Relaxed structures: P6/mmm TiB2(10-11) on Fm-3m Cu(110)

3 cells of TiB2(10-11) on 4 of Cu(110), with [2-1-1-3] along [1-1-2]; the film is strained by −0.7% and −3.7% in the plane and +0.5% along its normal. The learned potential PET-MAD placed the film on the substrate, for up to three pairs of terminations. DFT then relaxed up to 6 Å on each side of the interface, with the rest of the substrate held and the rest of the film rigid, and the same atoms of each slab alone.

The interface (36 B, 40 Cu and 18 Ti atoms), relaxed in r2SCAN+rVV10:
94
Lattice="2.5239 3.5694 0 -7.5718 3.5694 0 0 0 38.4" pbc="T T F"
Cu -3.782 1.783 7.428
Cu -1.258 1.783 7.428
Cu -6.306 5.352 7.428
Cu -3.782 5.352 7.428
Cu -7.568 3.568 8.563
Cu -5.044 3.568 8.563
Cu -2.52 3.568 8.563
Cu 0.004 3.568 8.563
Cu -3.781 1.785 9.861
Cu -1.257 1.785 9.861
Cu -6.305 5.354 9.861
Cu -3.781 5.354 9.861
Cu -7.57 3.569 11.096
Cu -5.046 3.569 11.096
Cu -2.523 3.569 11.096
Cu 0.001 3.569 11.096
Cu -3.786 1.785 12.334
Cu -1.262 1.785 12.334
Cu 1.262 1.785 12.334
Cu -3.786 5.354 12.334
Cu -5.043 3.563 13.602
Cu -2.524 3.553 13.602
Cu -0.006 3.573 13.63
Cu 2.516 3.563 13.573
Cu 1.244 1.761 14.805
Cu -3.779 5.357 14.804
Cu -1.261 1.775 14.897
Cu -1.275 5.337 14.88
Cu 2.463 3.533 16.039
Cu -2.507 3.5 16.098
Cu -5.003 3.595 16.139
Cu -0.03 3.587 16.19
Cu 1.135 1.728 17.227
Cu -3.689 5.391 17.206
Cu -1.266 5.302 17.461
Cu -1.302 1.745 17.634
Cu -4.967 6.861 18.434
Cu -2.711 3.65 18.49
Cu 0.141 3.381 18.725
Cu -5.163 4.034 18.724
B -2.205 1.231 20.239
B -5.569 5.954 20.197
B -3.843 3.548 20.257
Ti -3.287 5.747 20.549
Ti 0.065 1.046 20.587
Ti -1.597 3.397 20.686
B 0.695 3.251 20.847
B -5.182 4.431 20.846
B -3.506 2.046 20.9
B -6.075 3.801 22.227
B -0.176 2.621 22.269
B -1.868 5 22.276
Ti -2.091 1.265 22.611
Ti -3.776 3.648 22.602
Ti -5.458 6.029 22.58
B 0.207 1.102 22.933
B -3.165 5.867 22.933
B -1.476 3.487 22.963
B -0.679 0.479 24.306
B -2.364 2.86 24.315
B -4.049 5.241 24.304
Ti -0.064 2.698 24.645
Ti -5.956 3.889 24.635
Ti -1.753 5.08 24.651
B -1.972 1.352 24.991
B -3.655 3.732 24.991
B -5.338 6.112 24.991
B 1.343 1.913 26.347
B -4.546 3.103 26.347
B -0.339 4.292 26.347
Ti -0.565 0.563 26.69
Ti -2.248 2.943 26.69
Ti -3.93 5.322 26.69
B 0.048 2.781 27.018
B -5.841 3.971 27.018
B -1.635 5.161 27.018
B -0.838 2.156 28.387
B -6.727 3.346 28.387
B -2.52 4.535 28.387
Ti -4.429 3.185 28.707
Ti -0.222 4.375 28.707
Ti -6.111 5.564 28.707
B -0.452 0.644 29.067
B -2.134 3.023 29.067
B -3.817 5.403 29.067
B -3.006 2.409 30.537
B 1.201 3.599 30.537
B -4.689 4.788 30.537
Ti -0.677 2.269 30.712
Ti -6.567 3.459 30.712
Ti -2.36 4.649 30.712
B -4.361 3.234 31.04
B -0.155 4.424 31.04
B -6.044 5.613 31.04

The strained slab of P6/mmm TiB2(10-11) alone (36 B and 18 Ti atoms), relaxed in r2SCAN+rVV10:
54
Lattice="2.5239 3.5694 0 -7.5718 3.5694 0 0 0 24" pbc="T T F"
B -2.145 1.192 6.623
B -3.828 3.572 6.623
B -5.511 5.951 6.623
Ti 0.051 0.96 6.924
Ti -1.632 3.339 6.924
Ti -3.314 5.719 6.924
B -3.509 2.015 7.123
B 0.698 3.205 7.124
B -5.191 4.395 7.123
B -0.198 2.572 8.563
B -6.087 3.762 8.563
B -1.88 4.952 8.563
Ti -2.111 1.219 8.953
Ti -3.793 3.599 8.953
Ti -5.476 5.979 8.953
B 0.189 1.061 9.262
B -1.494 3.441 9.262
B -3.176 5.82 9.262
B -0.695 0.437 10.639
B -2.378 2.817 10.639
B -4.06 5.197 10.639
Ti -0.084 2.655 10.971
Ti -5.973 3.845 10.971
Ti -1.767 5.034 10.971
B -1.988 1.309 11.321
B -3.671 3.688 11.321
B -5.353 6.068 11.321
B -4.562 3.059 12.677
B -0.355 4.249 12.677
B -6.244 5.439 12.677
Ti -0.581 0.52 13.021
Ti -2.263 2.899 13.021
Ti -3.946 5.279 13.021
B 0.032 2.738 13.348
B -5.857 3.928 13.348
B -1.65 5.118 13.348
B -0.853 2.112 14.717
B -6.743 3.302 14.717
B -2.536 4.492 14.717
Ti -4.444 3.141 15.037
Ti -0.238 4.331 15.037
Ti -6.127 5.521 15.037
B -0.468 0.6 15.397
B -2.15 2.98 15.397
B -3.833 5.359 15.397
B -3.022 2.365 16.867
B 1.185 3.555 16.867
B -4.704 4.745 16.867
Ti -0.693 2.226 17.042
Ti -6.582 3.415 17.042
Ti -2.376 4.605 17.042
B -4.377 3.19 17.37
B -0.171 4.38 17.37
B -6.06 5.57 17.37
